Relaxed surfaces of Hf2CuGe2PS (P4/nmm)

Miller indices refer to the conventional cell with roughly a = 3.6 Å, c = 17.3 Å. A slab's termination, or an adsorbate's site, needn't be the most stable one. Unless it was free, the lattice is the bulk crystal's, which may come from another functional.

A (001) slab (2 Cu, 4 Ge, 4 Hf, 2 P and 2 S atoms), relaxed in r2SCAN:
14
Lattice="3.6149 0 0 0 3.6149 0 0 0 30.485" pbc="T T F"
S 0.904 0.904 7.415
Hf 2.711 2.711 8.372
Ge 2.711 0.904 10.531
Ge 0.904 2.711 10.531
Hf 0.904 0.904 12.71
P 2.711 2.711 13.633
Cu 2.711 0.904 15.242
Cu 0.904 2.711 15.242
P 0.904 0.904 16.852
Hf 2.711 2.711 17.775
Ge 2.711 0.904 19.954
Ge 0.904 2.711 19.954
Hf 0.904 0.904 22.113
S 2.711 2.711 23.07

A (001) slab with H added as an adsorbate (4 Cu, 8 Ge, 1 H, 8 Hf, 4 P and 4 S atoms), relaxed in r2SCAN with the first 20 atoms held:
29
Lattice="3.6149 3.6149 0 -3.6149 3.6149 0 0 0 30.485" pbc="T T F"
S 0.904 0.904 6.165
S 0.904 4.519 6.165
Hf -0.904 2.711 7.122
Hf 2.711 2.711 7.122
Ge -0.904 0.904 9.281
Ge -2.711 2.711 9.281
Ge 0.904 2.711 9.281
Ge -0.904 4.519 9.281
Hf 0.904 0.904 11.46
Hf 0.904 4.519 11.46
P -0.904 2.711 12.383
P 2.711 2.711 12.383
Cu -0.904 0.904 13.992
Cu -2.711 2.711 13.992
Cu 0.904 2.711 13.992
Cu -0.904 4.519 13.992
P 0.904 0.904 15.602
P 0.904 4.519 15.602
Hf -0.904 2.711 16.525
Hf 2.711 2.711 16.525
Ge -0.9 0.904 18.718
Ge -2.711 2.715 18.718
Ge 0.904 2.708 18.718
Ge -0.907 4.519 18.718
Hf 0.904 0.904 20.955
Hf 0.904 4.519 21.004
S -0.904 2.711 21.833
S 2.711 2.711 21.833
H 0.904 4.519 22.816

A (001) slab with H added as an adsorbate (4 Cu, 8 Ge, 1 H, 8 Hf, 4 P and 4 S atoms), relaxed in r2SCAN with the first 20 atoms held:
29
Lattice="3.6149 3.6149 0 -3.6149 3.6149 0 0 0 30.485" pbc="T T F"
S 0.904 0.904 6.165
S 0.904 4.519 6.165
Hf -0.904 2.711 7.122
Hf 2.711 2.711 7.122
Ge -0.904 0.904 9.281
Ge -2.711 2.711 9.281
Ge 0.904 2.711 9.281
Ge -0.904 4.519 9.281
Hf 0.904 0.904 11.46
Hf 0.904 4.519 11.46
P -0.904 2.711 12.383
P 2.711 2.711 12.383
Cu -0.904 0.904 13.992
Cu -2.711 2.711 13.992
Cu 0.904 2.711 13.992
Cu -0.904 4.519 13.992
P 0.904 0.904 15.602
P 0.904 4.519 15.602
Hf -0.904 2.711 16.525
Hf 2.711 2.711 16.525
Ge -0.904 0.905 18.57
Ge -0.904 4.519 18.739
Ge -2.711 2.714 18.754
Ge 0.904 2.714 18.754
H -0.904 0.905 20.313
Hf -2.681 4.522 20.929
Hf 0.873 4.522 20.929
S -0.904 2.787 21.964
S -0.904 6.257 21.965

A (001) slab with CO added as an adsorbate (1 C, 4 Cu, 8 Ge, 8 Hf, 1 O, 4 P and 4 S atoms), relaxed in r2SCAN with the first 20 atoms held:
30
Lattice="3.6149 3.6149 0 -3.6149 3.6149 0 0 0 30.485" pbc="T T F"
S 0.904 0.904 6.165
S 0.904 4.519 6.165
Hf -0.904 2.711 7.122
Hf 2.711 2.711 7.122
Ge -0.904 0.904 9.281
Ge -2.711 2.711 9.281
Ge 0.904 2.711 9.281
Ge -0.904 4.519 9.281
Hf 0.904 0.904 11.46
Hf 0.904 4.519 11.46
P -0.904 2.711 12.383
P 2.711 2.711 12.383
Cu -0.904 0.904 13.992
Cu -2.711 2.711 13.992
Cu 0.904 2.711 13.992
Cu -0.904 4.519 13.992
P 0.904 0.904 15.602
P 0.904 4.519 15.602
Hf -0.904 2.711 16.525
Hf 2.711 2.711 16.525
Ge -0.899 0.904 18.714
Ge -2.711 2.716 18.714
Ge 0.904 2.707 18.714
Ge -0.908 4.519 18.714
Hf 0.904 0.904 20.872
Hf 0.904 4.519 20.909
S -0.904 2.711 21.839
S 2.711 2.712 21.839
C 0.903 4.519 23.27
O 0.902 4.519 24.398

A (001) slab with CO added as an adsorbate (1 C, 4 Cu, 8 Ge, 8 Hf, 1 O, 4 P and 4 S atoms), relaxed in r2SCAN with the first 20 atoms held:
30
Lattice="3.6149 3.6149 0 -3.6149 3.6149 0 0 0 30.485" pbc="T T F"
S 0.904 0.904 6.165
S 0.904 4.519 6.165
Hf -0.904 2.711 7.122
Hf 2.711 2.711 7.122
Ge -0.904 0.904 9.281
Ge -2.711 2.711 9.281
Ge 0.904 2.711 9.281
Ge -0.904 4.519 9.281
Hf 0.904 0.904 11.46
Hf 0.904 4.519 11.46
P -0.904 2.711 12.383
P 2.711 2.711 12.383
Cu -0.904 0.904 13.992
Cu -2.711 2.711 13.992
Cu 0.904 2.711 13.992
Cu -0.904 4.519 13.992
P 0.904 0.904 15.602
P 0.904 4.519 15.602
Hf -0.904 2.711 16.525
Hf 2.711 2.711 16.525
Ge 0.904 2.71 18.712
Ge -0.904 4.518 18.712
Ge 2.711 4.518 18.712
Ge 0.904 6.325 18.712
Hf -2.711 4.517 20.874
Hf 0.904 4.516 20.873
S -0.905 2.708 21.842
S -0.902 6.323 21.842
O -2.71 4.459 24.73
C -2.65 3.474 25.273
